Relaxed structures: Fm-3m Ac(100) on Fm-3m NaCl(100)

1 cell of Ac(100) on 1 of NaCl(100), with [01-1] along [011]; the film is strained by −1.9% and −1.9% in the plane and +3.5% along its normal. The learned potential PET-MAD placed the film on the substrate, for up to three pairs of terminations. DFT then relaxed up to 6 Å on each side of the interface, with the rest of the substrate held and the rest of the film rigid, and the same atoms of each slab alone.

The interface (Ac5Cl7Na7), relaxed in r2SCAN+rVV10:
19
Lattice="3.9255 0 0 0 3.9255 0 0 0 44.8" pbc="T T F"
Cl 1.966 1.96 7.143
Na 0.003 3.925 7.249
Na 1.974 1.968 9.957
Cl 0.003 3.925 9.988
Na 0 0 12.755
Cl 1.963 1.963 12.755
Cl 0 0 15.531
Na 1.963 1.963 15.531
Na 0 0 18.306
Cl 1.963 1.963 18.306
Na 1.961 1.954 21.083
Cl 3.924 3.916 21.096
Cl 1.958 1.942 23.843
Na 3.921 3.905 23.936
Ac 1.957 1.932 27.066
Ac 3.919 3.892 29.766
Ac 1.955 1.927 32.565
Ac 3.918 3.896 35.291
Ac 1.951 1.934 37.928

The strained slab of Fm-3m Ac(100) alone (Ac5), relaxed in r2SCAN+rVV10:
5
Lattice="3.9255 0 0 0 3.9255 0 0 0 24" pbc="T T F"
Ac 1.954 1.923 6.506
Ac 3.915 3.885 9.204
Ac 1.954 1.922 11.98
Ac 3.916 3.891 14.707
Ac 1.949 1.929 17.344
